Relaxed structures from a DFT study of O at the coincidence interface of Mo(110) with bcc Ta(110)

They can include metastable forms and reference structures, such as a clean host or a free molecule. Learned potentials proposed many of the starting structures, and made any amorphous part.

A periodic cell (Mo55OTa32), relaxed in r2SCAN with the first 17 atoms held:
88
Lattice="8.1857 0 0 -2.7286 7.7175 0 -0.6268 1.2572 22.9193" pbc="T T T"
Ta 3.364 1.287 19.558
Ta 6.138 2.074 19.581
Ta 0.764 3.126 19.567
Ta 3.575 4.18 19.581
Ta -1.836 4.964 19.558
Ta 0.819 6.128 19.581
Ta 3.491 6.987 19.611
Ta -2.021 7.843 19.581
Mo 5.173 5.881 21.932
Mo 1.683 8.348 21.932
Mo 3.439 3.192 22.01
Mo 6.141 3.328 22.01
Mo -0.281 5.822 22.01
Mo 2.494 5.797 21.977
Mo -1.053 8.415 22.01
Mo 4.36 8.436 21.977
Mo 0.693 3.268 22.154
Mo 0.401 0.72 1.305
Mo 3.168 0.691 1.292
Mo 5.874 0.717 1.303
Mo -0.547 3.322 1.293
Mo 2.222 3.291 1.304
Mo 4.94 3.297 1.313
Mo -1.427 5.876 1.305
Mo 1.321 5.852 1.306
Mo 4.041 5.865 1.282
Mo 1.3 2.007 3.508
Mo 4.028 2.009 3.509
Mo 6.757 2.003 3.517
Mo 0.391 4.581 3.508
Mo 3.118 4.579 3.518
Mo 5.84 4.582 3.513
Mo -0.523 7.149 3.506
Mo 2.213 7.149 3.511
Mo 4.937 7.15 3.516
Mo 0.374 0.72 5.742
Mo 3.104 0.721 5.742
Mo 5.832 0.72 5.74
Mo -0.535 3.293 5.741
Mo 2.194 3.294 5.739
Mo 4.925 3.292 5.741
Mo -1.444 5.866 5.741
Mo 1.286 5.865 5.738
Mo 4.013 5.867 5.738
Mo -0.548 7.158 7.945
Mo 1.278 2.007 7.965
Mo 3.991 2.009 7.962
Mo 6.73 2.006 7.959
Mo 0.363 4.588 7.953
Mo 3.096 4.575 7.957
Mo 5.814 4.589 7.967
Mo 2.175 7.148 7.955
Mo 4.919 7.148 7.962
Mo 5.816 0.724 10.144
Mo -0.567 3.28 10.139
Mo 1.245 5.873 10.109
Mo 0.391 0.687 10.175
Mo 3.098 0.715 10.184
Mo 2.138 3.304 10.186
Mo 4.875 3.317 10.19
Mo -1.455 5.846 10.179
Mo 3.962 5.887 10.171
Ta 6.835 1.901 12.429
Ta 1.347 1.968 12.532
Ta 4.012 2.173 12.482
Mo 5.604 4.495 12.465
Ta 2.883 4.718 12.518
Ta 4.969 7.028 12.496
Ta -0.524 7.12 12.531
Ta -0.017 4.322 12.555
Ta 2.304 7.485 12.566
O 1.152 5.889 12.932
Ta -1.985 8.022 14.946
Ta 3.442 1.101 15.005
Ta 6.121 2.231 15.003
Ta 3.641 3.993 15.049
Ta -1.847 5.183 14.96
Ta 0.928 5.981 15.01
Ta 0.808 3.14 15.077
Ta 3.601 6.954 15.053
Ta 7.572 1.201 17.278
Ta 2.124 2.152 17.304
Ta 4.898 3.107 17.281
Ta -0.554 4.092 17.286
Ta 2.193 5.047 17.325
Ta 4.91 6.02 17.284
Ta -0.58 6.984 17.29
Ta 2.135 7.938 17.295

A periodic cell (Mo55OTa32), relaxed in r2SCAN with the first 17 atoms held:
88
Lattice="8.1857 0 0 -2.7286 7.7175 0 -0.6268 1.2572 22.9193" pbc="T T T"
Ta 3.364 1.287 19.558
Ta 6.138 2.074 19.581
Ta 0.764 3.126 19.567
Ta 3.575 4.18 19.581
Ta -1.836 4.964 19.558
Ta 0.819 6.128 19.581
Ta 3.491 6.987 19.611
Ta -2.021 7.843 19.581
Mo 5.173 5.881 21.932
Mo 1.683 8.348 21.932
Mo 3.439 3.192 22.01
Mo 6.141 3.328 22.01
Mo -0.281 5.822 22.01
Mo 2.494 5.797 21.977
Mo -1.053 8.415 22.01
Mo 4.36 8.436 21.977
Mo 0.693 3.268 22.154
Mo 0.422 0.702 1.304
Mo 3.188 0.673 1.289
Mo 5.894 0.698 1.302
Mo -0.529 3.303 1.296
Mo 2.241 3.272 1.303
Mo 4.957 3.28 1.313
Mo 1.341 5.833 1.306
Mo 4.062 5.846 1.281
Mo -1.407 5.857 1.304
Mo 1.339 1.974 3.506
Mo 4.067 1.976 3.509
Mo 6.794 1.973 3.512
Mo 0.429 4.549 3.509
Mo 3.155 4.548 3.522
Mo 5.878 4.55 3.514
Mo -0.483 7.117 3.505
Mo 2.25 7.118 3.511
Mo 4.975 7.119 3.515
Mo 0.431 0.672 5.738
Mo 3.165 0.673 5.741
Mo 5.889 0.673 5.738
Mo -0.478 3.248 5.738
Mo 2.252 3.248 5.741
Mo 4.979 3.248 5.741
Mo -1.384 5.818 5.741
Mo 1.344 5.819 5.742
Mo 4.07 5.82 5.74
Mo -0.465 7.093 7.944
Mo 1.346 1.94 7.953
Mo 4.08 1.938 7.962
Mo 6.8 1.951 7.956
Mo 0.43 4.525 7.962
Mo 3.164 4.519 7.96
Mo 5.904 4.519 7.965
Mo 2.254 7.098 7.964
Mo 4.994 7.097 7.954
Mo 0.453 0.637 10.107
Mo 2.26 3.229 10.145
Mo 4.067 5.779 10.136
Mo 5.921 0.623 10.185
Mo 3.158 0.665 10.182
Mo -0.439 3.206 10.17
Mo 5.02 3.207 10.189
Mo -1.399 5.799 10.18
Mo 1.305 5.821 10.177
Ta 3.032 4.586 12.432
Ta 7.008 1.79 12.519
Ta 4.231 2.014 12.481
Mo 5.887 4.285 12.462
Ta 0.301 4.527 12.507
Ta 4.872 6.647 12.543
Ta -0.506 7.098 12.531
Ta 2.195 7.151 12.525
Ta 1.623 2.17 12.569
O -2.225 8.267 12.935
Ta 0.857 6.035 14.946
Ta 3.405 1.129 15.006
Ta 6.07 2.253 15.047
Ta 3.609 4.04 15.005
Ta -1.866 5.197 14.956
Ta -2.066 8.072 15.009
Ta 0.711 3.212 15.068
Ta 3.497 7.028 15.06
Ta 7.537 1.226 17.318
Ta 2.091 2.18 17.308
Ta 4.838 3.156 17.282
Ta -0.587 4.118 17.283
Ta 2.157 5.071 17.287
Ta 4.88 6.046 17.284
Ta -0.594 7.001 17.289
Ta 2.101 7.961 17.293

A periodic cell (Mo55OTa32), relaxed in r2SCAN with the first 17 atoms held:
88
Lattice="8.1857 0 0 -2.7286 7.7175 0 -0.6268 1.2572 22.9193" pbc="T T T"
Ta 3.364 1.287 19.558
Ta 6.138 2.074 19.581
Ta 0.764 3.126 19.567
Ta 3.575 4.18 19.581
Ta -1.836 4.964 19.558
Ta 0.819 6.128 19.581
Ta 3.491 6.987 19.611
Ta -2.021 7.843 19.581
Mo 5.173 5.881 21.932
Mo 1.683 8.348 21.932
Mo 3.439 3.192 22.01
Mo 6.141 3.328 22.01
Mo -0.281 5.822 22.01
Mo 2.494 5.797 21.977
Mo -1.053 8.415 22.01
Mo 4.36 8.436 21.977
Mo 0.693 3.268 22.154
Mo 0.431 0.738 1.305
Mo 3.198 0.712 1.291
Mo 5.904 0.739 1.302
Mo -0.519 3.342 1.296
Mo 2.25 3.309 1.3
Mo 4.968 3.32 1.309
Mo -1.395 5.894 1.306
Mo 1.352 5.872 1.304
Mo 4.073 5.883 1.281
Mo 1.353 2.038 3.507
Mo 4.081 2.042 3.505
Mo 6.809 2.037 3.512
Mo 0.445 4.614 3.507
Mo 3.171 4.612 3.516
Mo 5.894 4.615 3.516
Mo -0.469 7.181 3.504
Mo 2.266 7.181 3.51
Mo 4.989 7.184 3.516
Mo 0.452 0.769 5.738
Mo 3.186 0.769 5.739
Mo 5.913 0.77 5.736
Mo -0.456 3.344 5.74
Mo 2.273 3.344 5.736
Mo 5.003 3.343 5.74
Mo -1.363 5.917 5.739
Mo 1.367 5.914 5.736
Mo 4.094 5.916 5.74
Mo 4.095 2.059 7.942
Mo -0.44 7.22 7.945
Mo 1.369 2.07 7.95
Mo 6.836 2.059 7.964
Mo 0.468 4.638 7.96
Mo 3.183 4.641 7.965
Mo 5.924 4.645 7.957
Mo 2.288 7.209 7.951
Mo 5.008 7.217 7.961
Mo 3.2 0.792 10.101
Mo 5.04 3.391 10.13
Mo -1.35 5.932 10.139
Mo 0.498 0.768 10.181
Mo 5.921 0.814 10.183
Mo -0.398 3.344 10.179
Mo 2.313 3.363 10.183
Mo 1.349 5.953 10.184
Mo 4.076 5.968 10.177
Mo 5.9 4.616 12.361
Ta 1.535 2.038 12.517
Ta 7.011 2.053 12.511
Ta 4.354 2.42 12.483
Ta 0.413 4.575 12.503
Ta 3.119 4.802 12.509
Ta 4.974 7.146 12.492
Ta 2.207 7.355 12.51
Ta -0.616 6.964 12.581
O 3.251 0.855 12.988
Ta -1.905 5.104 14.929
Ta 3.383 1.065 15.035
Ta 0.678 3.094 15.026
Ta 0.873 5.919 15.016
Ta 3.506 6.886 15.008
Ta -2.098 7.99 15.018
Ta 6.064 2.098 15.061
Ta 3.507 3.942 15.062
Ta 7.54 1.162 17.305
Ta 2.067 2.142 17.328
Ta 4.843 3.09 17.287
Ta -0.607 4.069 17.272
Ta 2.137 5.029 17.31
Ta 4.878 5.986 17.269
Ta -0.617 6.954 17.291
Ta 2.111 7.899 17.315

A periodic cell (Mo55OTa32), relaxed in r2SCAN with the first 17 atoms held:
88
Lattice="8.1857 0 0 -2.7286 7.7175 0 -0.6268 1.2572 22.9193" pbc="T T T"
Ta 3.364 1.287 19.558
Ta 6.138 2.074 19.581
Ta 0.764 3.126 19.567
Ta 3.575 4.18 19.581
Ta -1.836 4.964 19.558
Ta 0.819 6.128 19.581
Ta 3.491 6.987 19.611
Ta -2.021 7.843 19.581
Mo 5.173 5.881 21.932
Mo 1.683 8.348 21.932
Mo 3.439 3.192 22.01
Mo 6.141 3.328 22.01
Mo -0.281 5.822 22.01
Mo 2.494 5.797 21.977
Mo -1.053 8.415 22.01
Mo 4.36 8.436 21.977
Mo 0.693 3.268 22.154
Mo 0.419 0.71 1.302
Mo 3.185 0.681 1.289
Mo 5.892 0.705 1.301
Mo -0.53 3.311 1.292
Mo 2.239 3.281 1.302
Mo 4.956 3.289 1.309
Mo 1.335 5.841 1.3
Mo -1.41 5.865 1.305
Mo 4.058 5.854 1.278
Mo 1.332 1.987 3.504
Mo 4.061 1.99 3.503
Mo 6.788 1.986 3.508
Mo 0.422 4.564 3.505
Mo 3.149 4.562 3.511
Mo 5.872 4.562 3.509
Mo -0.49 7.13 3.502
Mo 2.246 7.13 3.509
Mo 4.974 7.13 3.516
Mo 0.415 0.692 5.734
Mo 3.155 0.686 5.731
Mo 5.889 0.686 5.72
Mo -0.49 3.268 5.737
Mo 2.244 3.266 5.725
Mo 4.977 3.265 5.729
Mo -1.395 5.841 5.742
Mo 1.331 5.84 5.735
Mo 4.062 5.847 5.732
Mo 4.087 1.946 7.905
Mo 1.328 1.966 7.935
Mo 3.159 4.552 7.932
Mo -0.489 7.118 7.948
Mo 6.788 1.982 7.977
Mo 0.417 4.55 7.952
Mo 5.882 4.558 7.966
Mo 2.235 7.121 7.965
Mo 4.972 7.12 7.965
Mo 2.364 3.174 9.986
Mo 0.429 0.678 10.172
Mo 3.143 0.669 10.164
Mo 5.867 0.69 10.178
Mo -0.515 3.274 10.196
Mo 4.979 3.27 10.173
Mo -1.435 5.839 10.205
Mo 4.021 5.849 10.166
Mo 1.272 5.857 10.188
O 1.259 3.952 11.464
Ta 4.059 2.098 12.447
Ta 6.821 1.916 12.47
Ta 1.344 2.024 12.522
Mo 5.611 4.489 12.494
Ta 2.936 4.709 12.501
Ta 4.947 7.043 12.486
Ta 2.164 7.259 12.539
Ta -0.542 7.167 12.587
Ta -0.059 4.583 12.838
Ta 3.4 1.123 14.969
Ta 6.076 2.3 15.022
Ta 3.577 4.003 15.039
Ta -1.914 5.254 15.003
Ta 0.922 6.034 15.025
Ta 3.543 6.993 15.01
Ta -2.067 8.091 14.976
Ta 0.75 3.167 15.107
Ta 7.544 1.22 17.294
Ta 2.097 2.168 17.308
Ta 4.858 3.139 17.272
Ta -0.582 4.116 17.307
Ta 2.166 5.066 17.317
Ta 4.87 6.048 17.287
Ta -0.596 7.002 17.291
Ta 2.108 7.95 17.28

A periodic cell (Mo55OTa32), relaxed in r2SCAN with the first 17 atoms held:
88
Lattice="8.1857 0 0 -2.7286 7.7175 0 -0.6268 1.2572 22.9193" pbc="T T T"
Ta 3.364 1.287 19.558
Ta 6.138 2.074 19.581
Ta 0.764 3.126 19.567
Ta 3.575 4.18 19.581
Ta -1.836 4.964 19.558
Ta 0.819 6.128 19.581
Ta 3.491 6.987 19.611
Ta -2.021 7.843 19.581
Mo 5.173 5.881 21.932
Mo 1.683 8.348 21.932
Mo 3.439 3.192 22.01
Mo 6.141 3.328 22.01
Mo -0.281 5.822 22.01
Mo 2.494 5.797 21.977
Mo -1.053 8.415 22.01
Mo 4.36 8.436 21.977
Mo 0.693 3.268 22.154
Mo 0.406 0.715 1.3
Mo 3.172 0.687 1.29
Mo 5.878 0.712 1.301
Mo -0.545 3.316 1.291
Mo 2.224 3.288 1.303
Mo 4.942 3.295 1.309
Mo 1.324 5.848 1.301
Mo -1.423 5.87 1.306
Mo 4.046 5.86 1.278
Mo 1.308 2 3.504
Mo 4.036 2.002 3.504
Mo 6.766 1.997 3.505
Mo 0.394 4.578 3.51
Mo 3.125 4.573 3.513
Mo 5.848 4.574 3.51
Mo -0.515 7.141 3.501
Mo 2.221 7.14 3.508
Mo 4.946 7.143 3.513
Mo 0.39 0.708 5.736
Mo 3.113 0.709 5.731
Mo 5.842 0.71 5.725
Mo -0.516 3.285 5.732
Mo 2.199 3.29 5.721
Mo 4.933 3.289 5.728
Mo 1.298 5.848 5.733
Mo -1.429 5.856 5.743
Mo 4.029 5.855 5.736
Mo 3.986 2.009 7.905
Mo 6.752 2.004 7.931
Mo -0.526 7.136 7.948
Mo 2.197 7.13 7.936
Mo 1.295 1.985 7.965
Mo 0.384 4.566 7.965
Mo 3.117 4.564 7.976
Mo 5.849 4.573 7.965
Mo 4.934 7.134 7.953
Mo 5.716 0.793 9.985
Mo 0.427 0.66 10.187
Mo 3.096 0.693 10.164
Mo -0.499 3.248 10.165
Mo 2.207 3.267 10.179
Mo 4.934 3.29 10.172
Mo -1.417 5.815 10.203
Mo 4.043 5.828 10.198
Mo 1.282 5.852 10.175
O 4.091 7.723 11.458
Ta 4.136 2.03 12.447
Ta 6.975 1.84 12.499
Ta 1.447 1.959 12.541
Mo 5.871 4.288 12.49
Ta 0.314 4.51 12.499
Ta 3.042 4.574 12.478
Ta 2.248 7.165 12.514
Ta -0.456 7.098 12.586
Ta 5.133 6.691 12.828
Ta 3.43 1.095 14.969
Ta 6.098 2.188 15.036
Ta 0.768 3.166 15.026
Ta 3.691 4.017 15.026
Ta -1.778 5.153 14.995
Ta 0.945 5.977 14.976
Ta -2.022 8.078 15.026
Ta 3.536 6.976 15.092
Ta 7.56 1.205 17.312
Ta 2.112 2.16 17.293
Ta 4.878 3.125 17.271
Ta -0.55 4.085 17.288
Ta 2.187 5.052 17.301
Ta 4.91 6.023 17.309
Ta -0.577 6.984 17.291
Ta 2.118 7.939 17.294

A periodic cell (Mo54OTa32), relaxed in r2SCAN with the first 17 atoms held:
87
Lattice="8.1857 0 0 -2.7286 7.7175 0 -0.6268 1.2572 22.9193" pbc="T T T"
Ta 3.364 1.287 19.558
Ta 6.138 2.074 19.581
Ta 0.764 3.126 19.567
Ta 3.575 4.18 19.581
Ta -1.836 4.964 19.558
Ta 0.819 6.128 19.581
Ta 3.491 6.987 19.611
Ta -2.021 7.843 19.581
Mo 5.173 5.881 21.932
Mo 1.683 8.348 21.932
Mo 3.439 3.192 22.01
Mo 6.141 3.328 22.01
Mo -0.281 5.822 22.01
Mo 2.494 5.797 21.977
Mo -1.053 8.415 22.01
Mo 4.36 8.436 21.977
Mo 0.693 3.268 22.154
Mo 0.427 0.729 1.32
Mo 3.193 0.702 1.307
Mo 5.899 0.731 1.318
Mo -0.521 3.332 1.308
Mo 2.247 3.3 1.317
Mo 4.964 3.309 1.326
Mo -1.4 5.885 1.324
Mo 1.345 5.863 1.321
Mo 4.069 5.875 1.293
Mo 1.345 2.024 3.533
Mo 4.075 2.028 3.536
Mo 6.802 2.022 3.538
Mo 0.437 4.599 3.537
Mo 3.163 4.598 3.543
Mo 5.887 4.601 3.537
Mo -0.474 7.169 3.534
Mo 2.259 7.165 3.537
Mo 4.983 7.171 3.546
Mo 0.443 0.745 5.776
Mo 3.172 0.745 5.773
Mo 5.895 0.748 5.778
Mo -0.468 3.32 5.774
Mo 2.264 3.316 5.78
Mo 4.988 3.316 5.777
Mo -1.378 5.889 5.782
Mo 1.353 5.893 5.775
Mo 4.08 5.892 5.773
Mo 1.366 2.038 8.013
Mo 4.092 2.044 8.017
Mo 6.821 2.032 8.005
Mo 0.45 4.615 8
Mo 3.169 4.614 8.007
Mo 5.91 4.619 8.018
Mo -0.461 7.183 7.998
Mo 2.264 7.189 8.013
Mo 5 7.187 8
Mo 0.481 0.735 10.218
Mo 3.202 0.786 10.236
Mo 5.928 0.778 10.241
Mo -0.436 3.289 10.192
Mo 2.286 3.352 10.24
Mo 5.025 3.363 10.246
Mo -1.391 5.865 10.225
Mo 1.33 5.921 10.22
Mo 4.045 5.907 10.192
Ta 5.084 6.981 12.447
Ta 0.238 4.624 12.453
O -1.611 5.549 12.523
Ta 6.991 2.016 12.554
Ta 1.508 2.102 12.563
Ta 4.262 2.282 12.562
Ta 3.105 4.769 12.552
Ta -0.37 7.311 12.629
Ta 2.278 7.345 12.557
Ta 6.244 5.077 14.648
Ta 3.403 1.094 14.982
Ta 0.62 3.177 14.998
Ta 0.887 5.998 14.975
Ta 3.594 6.861 14.986
Ta -2.039 8.042 14.975
Ta 6.076 2.108 15.088
Ta 3.503 3.955 15.09
Ta -0.621 4.099 17.228
Ta 4.905 5.985 17.226
Ta 7.548 1.168 17.291
Ta 2.067 2.146 17.299
Ta 4.848 3.104 17.281
Ta 2.134 5.049 17.297
Ta -0.605 6.976 17.262
Ta 2.106 7.908 17.283

A slab (Mo55OTa32), relaxed in r2SCAN with the first 17 atoms held:
88
Lattice="8.1857 0 0 -2.7286 7.7175 0 0 0 35.09" pbc="T T F"
Ta 0.708 0.125 13.314
Ta 3.364 1.287 13.292
Ta 6.138 2.074 13.314
Ta 0.764 3.126 13.301
Ta 3.575 4.18 13.314
Ta 6.35 4.964 13.292
Ta 0.819 6.128 13.314
Ta 3.491 6.987 13.344
Mo 4.412 0.63 15.666
Mo 1.676 0.697 15.743
Mo 7.089 0.718 15.71
Mo 3.439 3.192 15.743
Mo 6.141 3.328 15.743
Mo -0.281 5.822 15.743
Mo 2.494 5.797 15.71
Mo 5.173 5.881 15.666
Mo 0.693 3.268 15.888
O 0.293 5.338 5.425
Ta -0.745 3.871 6.422
Ta 4.931 0.309 6.53
Ta 7.646 1.06 6.476
Ta 2.119 2.113 6.521
Ta 4.723 3.124 6.476
Ta 2.025 5.031 6.457
Ta 4.828 5.985 6.506
Ta -0.57 6.866 6.456
Ta 0.764 0.201 8.72
Ta 3.486 1.192 8.712
Ta 6.218 2.138 8.671
Ta 0.752 3.11 8.697
Ta 3.488 4.086 8.723
Ta 6.229 5.021 8.684
Ta 0.772 6.01 8.735
Ta 3.502 6.971 8.704
Ta 4.859 0.246 11.018
Ta 7.588 1.184 11.017
Ta 2.119 2.166 11.027
Ta 4.867 3.127 11.019
Ta -0.589 4.07 11.005
Ta 2.138 5.064 11.021
Ta 4.879 6.008 11.004
Ta -0.598 6.971 11.014
Mo 2.561 1.951 17.945
Mo 3.434 7.123 17.945
Mo -0.207 1.981 17.963
Mo 5.266 1.977 17.959
Mo -1.159 4.582 17.958
Mo 1.611 4.551 17.959
Mo 4.328 4.557 17.97
Mo -2.035 7.136 17.966
Mo 0.713 7.111 17.963
Mo 1.61 0.689 20.17
Mo 4.342 0.696 20.181
Mo 7.071 0.696 20.184
Mo 0.711 3.263 20.177
Mo 3.437 3.274 20.171
Mo 6.161 3.266 20.176
Mo -0.204 5.841 20.174
Mo 2.523 5.841 20.183
Mo 5.247 5.843 20.184
Mo -0.21 1.984 22.408
Mo 2.526 1.982 22.435
Mo 5.255 1.98 22.406
Mo -1.113 4.556 22.411
Mo 1.611 4.56 22.408
Mo 4.342 4.551 22.402
Mo -2.02 7.131 22.402
Mo 0.709 7.127 22.406
Mo 3.433 7.128 22.41
Mo 1.63 0.718 24.624
Mo 7.081 0.709 24.647
Mo 3.421 3.249 24.625
Mo 6.155 3.26 24.647
Mo 2.517 5.828 24.647
Mo 5.252 5.844 24.623
Mo -0.198 5.855 24.648
Mo 4.367 0.682 24.659
Mo 0.683 3.285 24.659
Mo 2.527 1.983 26.72
Mo -0.237 2.012 26.797
Mo 5.286 1.958 26.8
Mo 1.581 4.578 26.798
Mo 4.342 4.552 26.803
Mo -2.022 7.135 26.803
Mo 0.74 7.108 26.801
Mo -1.133 4.572 26.889
Mo 3.452 7.116 26.892
Mo 5.25 5.845 28.59

A slab (Mo55OTa32), relaxed in r2SCAN with the first 17 atoms held:
88
Lattice="8.1857 0 0 -2.7286 7.7175 0 0 0 35.09" pbc="T T F"
Ta 0.708 0.125 13.314
Ta 3.364 1.287 13.292
Ta 6.138 2.074 13.314
Ta 0.764 3.126 13.301
Ta 3.575 4.18 13.314
Ta 6.35 4.964 13.292
Ta 0.819 6.128 13.314
Ta 3.491 6.987 13.344
Mo 4.412 0.63 15.666
Mo 1.676 0.697 15.743
Mo 7.089 0.718 15.71
Mo 3.439 3.192 15.743
Mo 6.141 3.328 15.743
Mo -0.281 5.822 15.743
Mo 2.494 5.797 15.71
Mo 5.173 5.881 15.666
Mo 0.693 3.268 15.888
Ta 4.87 0.215 6.508
Ta 7.596 1.196 6.509
Ta 2.14 2.146 6.512
Ta 4.861 3.118 6.508
Ta -0.603 4.088 6.508
Ta 2.13 5.037 6.511
Ta 4.852 6.017 6.505
Ta -0.597 6.977 6.507
Ta 0.761 0.216 8.709
Ta 3.49 1.193 8.712
Ta 6.221 2.143 8.707
Ta 0.769 3.117 8.717
Ta 3.501 4.091 8.711
Ta 6.233 5.042 8.707
Ta 0.776 6.018 8.71
Ta 3.498 6.976 8.706
Ta 4.849 0.234 11.01
Ta 7.581 1.182 11.013
Ta 2.122 2.161 11.031
Ta 4.866 3.119 11.015
Ta -0.585 4.076 11.018
Ta 2.135 5.059 11.021
Ta 4.873 6.006 11.005
Ta -0.598 6.973 11.014
Mo 2.559 1.947 17.948
Mo 3.431 7.118 17.945
Mo -0.21 1.976 17.965
Mo 5.263 1.972 17.958
Mo 1.609 4.547 17.962
Mo -1.164 4.578 17.961
Mo 4.327 4.552 17.971
Mo -2.037 7.131 17.965
Mo 0.709 7.107 17.962
Mo 1.604 0.683 20.17
Mo 4.34 0.688 20.183
Mo 7.068 0.691 20.182
Mo 0.707 3.256 20.177
Mo 3.432 3.269 20.171
Mo 6.159 3.26 20.177
Mo -0.207 5.832 20.174
Mo 2.519 5.833 20.182
Mo 5.242 5.838 20.188
Mo -0.216 1.973 22.405
Mo 2.52 1.974 22.436
Mo 5.247 1.974 22.402
Mo -1.114 4.544 22.418
Mo 4.344 4.539 22.4
Mo 1.607 4.554 22.405
Mo -2.019 7.117 22.399
Mo 0.701 7.121 22.401
Mo 3.426 7.121 22.414
Mo 1.615 0.707 24.627
Mo 7.082 0.684 24.622
Mo 3.414 3.249 24.625
Mo 2.527 5.82 24.621
Mo 5.251 5.831 24.627
Mo 4.364 0.671 24.654
Mo 6.161 3.243 24.669
Mo 0.683 3.272 24.671
Mo -0.193 5.837 24.669
Mo 2.592 1.923 26.695
Mo 5.293 1.94 26.784
Mo 4.302 4.532 26.804
Mo 0.745 7.084 26.785
Mo -2.03 7.159 26.803
Mo -0.224 2.003 26.88
Mo 1.577 4.547 26.879
Mo 3.459 7.096 26.864
Mo -1.212 4.615 26.985
O 0.205 3.609 28.052
Mo 5.205 5.862 28.596

A slab (Mo55OTa32), relaxed in r2SCAN with the first 17 atoms held:
88
Lattice="8.1857 0 0 -2.7286 7.7175 0 0 0 35.09" pbc="T T F"
Ta 0.708 0.125 13.314
Ta 3.364 1.287 13.292
Ta 6.138 2.074 13.314
Ta 0.764 3.126 13.301
Ta 3.575 4.18 13.314
Ta 6.35 4.964 13.292
Ta 0.819 6.128 13.314
Ta 3.491 6.987 13.344
Mo 4.412 0.63 15.666
Mo 1.676 0.697 15.743
Mo 7.089 0.718 15.71
Mo 3.439 3.192 15.743
Mo 6.141 3.328 15.743
Mo -0.281 5.822 15.743
Mo 2.494 5.797 15.71
Mo 5.173 5.881 15.666
Mo 0.693 3.268 15.888
Ta 4.87 0.215 6.508
Ta 7.596 1.195 6.508
Ta 2.14 2.146 6.512
Ta 4.862 3.117 6.508
Ta -0.603 4.087 6.508
Ta 2.13 5.037 6.511
Ta 4.852 6.017 6.505
Ta -0.597 6.976 6.507
Ta 0.761 0.216 8.708
Ta 3.49 1.193 8.712
Ta 6.221 2.143 8.707
Ta 0.769 3.117 8.717
Ta 3.501 4.091 8.711
Ta 6.233 5.042 8.707
Ta 0.776 6.018 8.709
Ta 3.498 6.975 8.706
Ta 4.849 0.234 11.01
Ta 7.581 1.182 11.013
Ta 2.122 2.161 11.031
Ta 4.866 3.119 11.015
Ta -0.585 4.075 11.019
Ta 2.135 5.059 11.021
Ta 4.873 6.005 11.005
Ta -0.598 6.973 11.014
Mo 2.557 1.944 17.947
Mo 3.43 7.116 17.947
Mo -0.209 1.973 17.962
Mo 5.263 1.97 17.96
Mo 1.609 4.544 17.958
Mo -1.164 4.575 17.956
Mo 4.324 4.551 17.97
Mo -2.039 7.13 17.965
Mo 0.708 7.104 17.963
Mo 1.605 0.677 20.169
Mo 4.336 0.684 20.181
Mo 7.063 0.685 20.183
Mo 0.703 3.253 20.179
Mo 3.432 3.262 20.17
Mo 6.154 3.253 20.174
Mo -0.208 5.832 20.172
Mo 2.517 5.832 20.183
Mo 5.241 5.832 20.184
Mo -0.213 1.968 22.405
Mo 2.523 1.963 22.441
Mo 5.251 1.967 22.403
Mo -1.125 4.543 22.411
Mo 1.607 4.541 22.405
Mo 4.331 4.538 22.398
Mo -2.031 7.118 22.398
Mo 0.702 7.107 22.402
Mo 3.424 7.114 22.415
Mo 1.633 0.691 24.634
Mo 3.425 3.222 24.634
Mo 6.162 3.242 24.63
Mo 0.675 3.267 24.641
Mo -0.199 5.823 24.632
Mo 5.249 5.822 24.626
Mo 4.364 0.661 24.67
Mo 7.073 0.702 24.651
Mo 2.499 5.807 24.651
Mo -0.242 1.979 26.793
Mo 2.461 2.005 26.759
Mo 4.361 4.506 26.784
Mo 1.582 4.558 26.794
Mo -1.997 7.095 26.786
Mo 5.261 1.908 26.874
Mo -1.119 4.536 26.872
Mo 3.545 7.024 26.894
Mo 0.754 7.109 26.878
O 3.801 1.054 27.987
Mo 5.263 5.807 28.58
